Relaxed point defects in BeCu2S2 (P41212)

Each is one defect in a periodic cell, named by the atoms that it adds and removes. Nearby atoms may have rearranged, and its site needn't be the most stable one. Unless it was free, the lattice is the bulk crystal's, which may come from another functional.

P in place of one S atom (Be16Cu32PS31, charge -1), relaxed in r2SCAN:
80
Lattice="6.279 6.279 -8.1654 6.279 -6.279 -8.1654 -6.279 6.279 -8.1654" pbc="T T T"
Be 7.408 5.092 -22.435
S 5.303 4.8 -22.166
Be 4.25 4.266 -20.45
Cu 7.647 2.819 -19.581
S 4.83 5.336 -18.71
S 7.249 1.377 -18.025
Cu 6.488 4.516 -17.568
Cu 3.375 4.898 -17.161
S 4.138 1.755 -16.683
S 10.397 1.691 -16.635
S 4.105 7.977 -16.627
Be 2.041 2.01 -16.355
Be 2.009 8.241 -16.356
Be 8.304 2.004 -16.309
S 7.989 4.098 -16.053
S 1.698 4.103 -16.042
S 1.663 10.289 -16.027
Cu 4.957 3.387 -15.537
Cu 4.519 6.488 -15.105
Cu 11.145 0.414 -15.023
Cu 3.95 0.382 -14.893
P 1.53 0.87 -14.642
S 7.711 0.992 -14.573
S 1.449 7.214 -14.605
Be 7.328 -1.08 -14.321
Be 1.14 5.137 -14.3
S 5.207 -1.304 -14.056
S -0.945 4.837 -13.979
S 5.354 4.841 -13.976
Cu 5.975 1.768 -13.521
Cu -0.22 8.051 -13.497
Cu 0.054 1.754 -13.299
Cu 9.255 1.373 -13.093
Cu 2.914 7.647 -13.06
Cu 2.765 1.481 -12.93
S 8.432 -1.697 -12.614
S 2.219 4.603 -12.568
S 2.143 -1.772 -12.509
Be 4.253 -1.984 -12.302
Be -1.987 4.26 -12.244
Be 4.305 4.275 -12.237
S -1.643 2.183 -11.96
S 4.582 2.208 -11.914
S -1.677 8.461 -11.942
Cu 7.614 -3.351 -11.495
Cu 7.653 2.878 -11.466
Cu 1.371 2.988 -11.386
Cu 1.709 -0.191 -11.079
Cu 8.067 -0.283 -11.011
Cu 1.842 6.048 -11.004
S 4.84 -0.956 -10.547
S -1.472 5.316 -10.491
S 4.842 5.355 -10.513
Be -1.142 1.145 -10.208
Be 5.158 1.121 -10.222
Be -1.119 7.403 -10.193
S 7.255 -4.818 -9.946
S 7.252 1.403 -9.923
S 0.946 1.46 -9.889
Cu 6.5 -1.767 -9.408
Cu 0.236 4.523 -9.409
Cu 6.48 4.516 -9.372
Cu -3.01 4.894 -9.018
Cu 3.449 -1.415 -8.942
Cu 3.398 4.924 -8.95
S 4.087 1.672 -8.49
Be 2.006 2.018 -8.163
S 1.698 4.113 -7.857
Cu 4.9 3.328 -7.365
Cu -1.426 3.426 -7.375
Cu 5.01 -3.003 -7.294
Cu 4.515 0.23 -6.927
S 1.462 0.947 -6.435
Be 1.161 -1.146 -6.137
Cu -0.213 1.761 -5.326
Cu 2.926 1.377 -4.893
S 2.2 -1.721 -4.399
S -1.682 2.204 -3.805
Cu 1.766 -0.243 -2.864
Be -1.108 1.164 -2.052

P in place of one S atom (Be16Cu32PS31, charge +1), relaxed in r2SCAN:
80
Lattice="6.279 6.279 -8.1654 6.279 -6.279 -8.1654 -6.279 6.279 -8.1654" pbc="T T T"
Be 7.485 5.023 -22.432
S 5.362 4.899 -22.137
Be 4.267 4.289 -20.433
Cu 7.638 2.758 -19.611
S 4.808 5.352 -18.701
S 7.242 1.33 -18.031
Cu 6.441 4.506 -17.562
Cu 3.335 4.883 -17.181
S 4.091 7.999 -16.666
S 10.442 1.745 -16.629
S 4.095 1.765 -16.612
Be 1.974 2.024 -16.401
Be 1.986 8.199 -16.365
Be 8.334 1.971 -16.348
S 7.928 4.04 -16.063
S 1.641 4.088 -16.079
S 1.602 10.234 -16.037
Cu 4.951 3.458 -15.593
Cu 4.516 6.539 -15.11
Cu 11.052 0.416 -15.014
Cu 4.162 0.574 -14.728
P 1.711 0.799 -14.662
S 7.783 0.907 -14.624
S 1.458 7.184 -14.604
Be 7.326 -1.138 -14.293
Be 1.097 5.122 -14.333
Be 7.424 5.107 -14.319
S 5.202 -1.315 -14.028
S -0.976 4.893 -14.009
S 5.338 4.878 -13.985
Cu 6.25 1.755 -13.37
Cu -0.185 7.985 -13.423
Cu 0.167 1.56 -13.241
Cu 2.949 7.633 -13.1
Cu 9.11 1.408 -12.981
Cu 2.584 1.668 -12.823
S 8.442 -1.727 -12.606
S 2.202 4.55 -12.614
S 2.147 -1.808 -12.498
Be 4.253 -2.011 -12.287
Be -1.974 4.237 -12.304
Be 4.306 4.275 -12.273
S -1.609 2.149 -12.047
S 4.6 2.171 -12.029
S -1.672 8.481 -11.923
Cu 7.638 -3.386 -11.482
Cu 7.687 2.954 -11.361
Cu 1.346 3.122 -11.235
Cu 8.02 -0.262 -11.07
Cu 1.681 -0.23 -11.069
Cu 1.745 5.931 -10.997
S 4.775 -0.938 -10.54
S -1.524 5.298 -10.507
S 4.773 5.318 -10.501
Be 5.106 1.133 -10.238
Be -1.149 1.159 -10.241
Be -1.137 7.374 -10.165
S 7.243 -4.877 -9.961
S 0.953 1.448 -9.908
S 7.213 1.394 -9.941
Cu 6.474 -1.718 -9.45
Cu 6.483 4.536 -9.419
Cu 0.121 4.518 -9.336
Cu 3.263 -1.387 -9.061
Cu -3.11 4.74 -9.142
Cu 3.215 4.795 -9.088
S 4.112 1.776 -8.498
Be 2.02 1.982 -8.166
S 1.612 4.042 -7.841
Cu 4.938 -2.757 -7.496
Cu -1.478 3.451 -7.385
Cu 4.952 3.492 -7.433
Cu 4.484 0.312 -6.925
S 1.511 0.897 -6.445
Cu -0.132 1.68 -5.269
Cu 2.947 1.37 -4.887
S 2.208 -1.753 -4.435
S -1.66 2.18 -3.819
Cu 1.774 -0.284 -2.89
Be -1.129 1.135 -2.055
